Relaxed structures: P4/nmm HfSiS(001) on Pnma Rb2ZnCl4(001)

10 cells of HfSiS(001) on 2 of Rb2ZnCl4(001), with [100] along [010]; the film is strained by +4.9% and +1.0% in the plane and −1.7% along its normal. The learned potential PET-MAD placed the film on the substrate, for up to three pairs of terminations. DFT then relaxed up to 6 Å on each side of the interface, with the rest of the substrate held and the rest of the film rigid, and the same atoms of each slab alone.

The interface (48 Cl, 40 Hf, 24 Rb, 40 S, 40 Si and 12 Zn atoms), relaxed in r2SCAN+rVV10:
204
Lattice="7.1018 0 0 0 18.4319 0 0 0 48" pbc="T T F"
Rb 5.348 4.99 7.315
Rb 5.348 14.206 7.315
Cl 3.606 7.662 7.503
Cl 7.058 7.68 7.482
Cl 3.606 16.878 7.503
Cl 7.058 16.896 7.482
Cl 5.316 1.891 8.134
Cl 5.316 11.107 8.134
Cl 1.755 4.457 8.216
Cl 1.755 13.673 8.216
Zn 1.772 6.722 8.382
Zn 1.772 15.938 8.382
Rb 1.779 1.099 8.496
Rb 1.779 10.315 8.496
Zn 5.323 2.568 10.29
Zn 5.323 11.784 10.29
Cl 1.761 7.486 10.546
Rb 5.333 8.078 10.472
Cl 1.761 16.702 10.546
Rb 5.333 17.294 10.472
Cl 5.314 4.805 10.567
Cl 5.314 14.021 10.567
Cl 0.016 1.645 11.304
Cl 3.531 1.634 11.303
Cl 0.016 10.86 11.304
Cl 3.531 10.85 11.303
Rb 1.778 4.444 11.601
Rb 1.778 13.66 11.601
Rb 1.776 9.06 13.468
Rb 1.776 18.276 13.468
Cl 0.038 6.257 13.73
Cl 3.513 6.257 13.73
Cl 0.038 15.473 13.73
Cl 3.513 15.473 13.73
Cl 5.326 0.176 14.591
Cl 1.776 2.929 14.552
Cl 5.326 9.392 14.591
Cl 1.776 12.145 14.552
Rb 5.326 3.449 14.655
Zn 5.326 7.151 14.72
Rb 5.326 12.665 14.655
Zn 5.326 16.367 14.72
Zn 1.776 2.065 16.654
Rb 1.776 5.767 16.719
Zn 1.776 11.281 16.654
Rb 1.776 14.983 16.719
Cl 5.326 6.287 16.822
Cl 1.776 9.04 16.782
Cl 5.326 15.503 16.822
Cl 1.776 18.256 16.782
Cl 3.589 2.959 17.644
Cl 7.064 2.959 17.644
Cl 3.589 12.175 17.644
Cl 7.064 12.175 17.644
Rb 5.326 0.156 17.906
Rb 5.326 9.372 17.906
Rb 5.326 4.915 19.765
Rb 5.337 13.998 19.851
Cl 7.06 16.842 19.929
Cl 3.631 16.846 19.967
Cl 3.609 7.823 20.178
Cl 7.048 7.811 20.154
Cl 1.777 4.674 20.583
Rb 1.761 10.532 20.597
Cl 1.79 13.767 20.56
Rb 1.791 1.284 20.699
Cl 5.335 1.839 20.68
Zn 1.786 16.021 20.927
Zn 1.774 6.867 21.102
Cl 5.361 11.038 21.517
Zn 5.335 2.53 22.875
Rb 5.362 17.404 22.92
Cl 5.303 4.793 23.034
Cl 1.767 16.757 23.038
Cl 5.35 14.199 23.197
Cl 1.761 7.51 23.261
Rb 5.332 8.15 23.284
Cl 0.1 1.575 23.65
Zn 5.366 11.992 23.634
Cl 3.492 1.538 23.661
Rb 1.825 13.736 23.733
Rb 1.816 4.278 23.806
Cl 0.083 11.15 24.683
Cl 3.551 11.144 24.688
S 5.367 16.837 26.734
S 1.815 2.094 26.799
S 5.366 2.076 26.794
S 1.817 5.697 26.789
S 5.367 5.722 26.761
S 1.816 9.299 26.805
S 5.367 9.276 26.786
S 1.816 13.211 26.848
S 5.367 13.207 26.783
S 1.816 16.812 26.763
Hf 0.038 11.248 27.622
Hf 3.594 11.248 27.622
Hf 0.04 0.23 27.718
Hf 3.592 0.23 27.718
Hf 0.041 7.556 27.743
Hf 3.591 7.556 27.744
Hf 0.036 14.985 27.741
Hf 3.596 14.985 27.742
Hf 0.032 3.879 27.752
Hf 3.599 3.879 27.752
Si 1.816 0.211 29.843
Si 5.367 0.21 29.843
Si 0.04 2.049 29.832
Si 3.592 2.049 29.832
Si 0.04 5.732 29.835
Si 3.592 5.732 29.835
Si 0.04 9.43 29.806
Si 3.592 9.43 29.806
Si 1.816 11.264 29.793
Si 5.367 11.263 29.791
Si 0.038 13.1 29.804
Si 3.594 13.1 29.804
Si 0.039 16.808 29.824
Si 3.592 16.808 29.824
Si 1.816 3.894 29.861
Si 5.367 3.895 29.862
Si 1.816 7.577 29.859
Si 5.367 7.577 29.858
Si 1.816 14.958 29.855
Si 5.367 14.957 29.852
Hf 1.816 2.051 31.967
Hf 5.367 2.051 31.967
Hf 1.816 5.738 31.967
Hf 5.367 5.738 31.967
Hf 1.816 9.424 31.967
Hf 5.367 9.424 31.967
Hf 1.816 13.11 31.967
Hf 5.367 13.11 31.967
Hf 1.816 16.797 31.967
Hf 5.367 16.797 31.967
S 0.041 0.208 32.819
S 3.592 0.208 32.819
S 0.041 3.894 32.819
S 3.592 3.894 32.819
S 0.041 7.581 32.819
S 3.592 7.581 32.819
S 0.041 11.267 32.819
S 3.592 11.267 32.819
S 0.041 14.953 32.819
S 3.592 14.953 32.819
S 1.816 2.051 34.721
S 5.367 2.051 34.721
S 1.816 5.737 34.721
S 5.367 5.737 34.721
S 1.816 9.423 34.721
S 5.367 9.423 34.721
S 1.816 13.11 34.721
S 5.367 13.11 34.721
S 1.816 16.796 34.721
S 5.367 16.796 34.721
Hf 0.041 0.207 35.574
Hf 3.592 0.207 35.574
Hf 0.041 3.894 35.574
Hf 3.592 3.894 35.574
Hf 0.041 7.58 35.574
Hf 3.592 7.58 35.574
Hf 0.041 11.266 35.574
Hf 3.592 11.266 35.574
Hf 0.041 14.953 35.574
Hf 3.592 14.953 35.574
Si 1.814 0.21 37.689
Si 5.365 0.21 37.689
Si 0.039 2.051 37.677
Si 3.59 2.051 37.677
Si 1.814 3.896 37.689
Si 5.365 3.896 37.689
Si 0.039 5.737 37.677
Si 3.59 5.737 37.677
Si 1.814 7.583 37.689
Si 5.365 7.583 37.689
Si 0.039 9.424 37.677
Si 3.59 9.424 37.677
Si 1.814 11.269 37.689
Si 5.365 11.269 37.689
Si 0.039 13.11 37.677
Si 3.59 13.11 37.677
Si 1.814 14.955 37.689
Si 5.365 14.955 37.689
Si 0.039 16.797 37.677
Si 3.59 16.797 37.677
Hf 1.817 2.052 39.786
Hf 5.368 2.052 39.786
Hf 1.817 5.738 39.786
Hf 5.368 5.738 39.786
Hf 1.817 9.425 39.786
Hf 5.368 9.425 39.786
Hf 1.817 13.111 39.786
Hf 5.368 13.111 39.786
Hf 1.817 16.798 39.786
Hf 5.368 16.798 39.786
S 0.041 0.21 40.719
S 3.592 0.21 40.719
S 0.041 3.896 40.719
S 3.592 3.896 40.719
S 0.041 7.583 40.719
S 3.592 7.583 40.719
S 0.041 11.269 40.719
S 3.592 11.269 40.719
S 0.041 14.955 40.719
S 3.592 14.955 40.719

The strained slab of P4/nmm HfSiS(001) alone (40 Hf, 40 S and 40 Si atoms), relaxed in r2SCAN+rVV10:
120
Lattice="7.1018 0 0 0 18.4319 0 0 0 28" pbc="T T F"
S 1.818 2.052 7.005
S 5.369 2.052 7.005
S 1.818 5.739 7.005
S 5.369 5.739 7.005
S 1.818 9.425 7.005
S 5.369 9.425 7.005
S 1.818 13.111 7.005
S 5.369 13.111 7.005
S 1.818 16.798 7.005
S 5.369 16.798 7.005
Hf 0.043 0.209 7.957
Hf 3.594 0.209 7.957
Hf 0.043 3.896 7.957
Hf 3.593 3.896 7.957
Hf 0.043 7.582 7.957
Hf 3.594 7.582 7.957
Hf 0.043 11.268 7.957
Hf 3.593 11.268 7.957
Hf 0.043 14.955 7.957
Hf 3.593 14.955 7.957
Si 1.818 0.208 10.077
Si 5.369 0.208 10.077
Si 0.042 2.052 10.053
Si 3.593 2.052 10.053
Si 1.818 3.895 10.077
Si 5.369 3.895 10.077
Si 0.042 5.739 10.053
Si 3.593 5.739 10.053
Si 1.818 7.581 10.077
Si 5.369 7.581 10.077
Si 0.042 9.425 10.053
Si 3.593 9.425 10.053
Si 1.818 11.268 10.077
Si 5.369 11.268 10.077
Si 0.042 13.111 10.053
Si 3.593 13.111 10.053
Si 1.818 14.954 10.077
Si 5.369 14.954 10.077
Si 0.042 16.798 10.053
Si 3.593 16.798 10.053
Hf 1.818 2.051 12.197
Hf 5.369 2.051 12.197
Hf 1.818 5.738 12.197
Hf 5.369 5.738 12.197
Hf 1.818 9.424 12.197
Hf 5.369 9.424 12.197
Hf 1.818 13.111 12.197
Hf 5.369 13.111 12.197
Hf 1.818 16.797 12.197
Hf 5.369 16.797 12.197
S 0.043 0.208 13.05
S 3.594 0.208 13.05
S 0.043 3.894 13.05
S 3.594 3.894 13.05
S 0.043 7.581 13.05
S 3.594 7.581 13.05
S 0.043 11.267 13.05
S 3.594 11.267 13.05
S 0.043 14.953 13.05
S 3.594 14.953 13.05
S 1.818 2.051 14.952
S 5.369 2.051 14.952
S 1.818 5.737 14.952
S 5.369 5.737 14.952
S 1.818 9.423 14.952
S 5.369 9.423 14.952
S 1.818 13.11 14.952
S 5.369 13.11 14.952
S 1.818 16.796 14.952
S 5.369 16.796 14.952
Hf 0.043 0.207 15.804
Hf 3.594 0.207 15.804
Hf 0.043 3.894 15.804
Hf 3.594 3.894 15.804
Hf 0.043 7.58 15.804
Hf 3.594 7.58 15.804
Hf 0.043 11.266 15.804
Hf 3.594 11.266 15.804
Hf 0.043 14.953 15.804
Hf 3.594 14.953 15.804
Si 1.816 0.21 17.919
Si 5.367 0.21 17.919
Si 0.041 2.051 17.907
Si 3.592 2.051 17.907
Si 1.816 3.896 17.919
Si 5.367 3.896 17.919
Si 0.041 5.738 17.907
Si 3.592 5.738 17.907
Si 1.816 7.583 17.919
Si 5.367 7.583 17.919
Si 0.041 9.424 17.907
Si 3.592 9.424 17.907
Si 1.816 11.269 17.919
Si 5.367 11.269 17.919
Si 0.041 13.11 17.907
Si 3.592 13.11 17.907
Si 1.816 14.955 17.919
Si 5.367 14.955 17.919
Si 0.041 16.797 17.907
Si 3.592 16.797 17.907
Hf 1.819 2.052 20.016
Hf 5.37 2.052 20.016
Hf 1.819 5.739 20.016
Hf 5.37 5.739 20.016
Hf 1.819 9.425 20.016
Hf 5.37 9.425 20.016
Hf 1.819 13.111 20.016
Hf 5.37 13.111 20.016
Hf 1.819 16.798 20.016
Hf 5.37 16.798 20.016
S 0.043 0.21 20.95
S 3.594 0.21 20.95
S 0.043 3.896 20.95
S 3.594 3.896 20.95
S 0.043 7.583 20.95
S 3.594 7.583 20.95
S 0.043 11.269 20.95
S 3.594 11.269 20.95
S 0.043 14.956 20.95
S 3.594 14.956 20.95
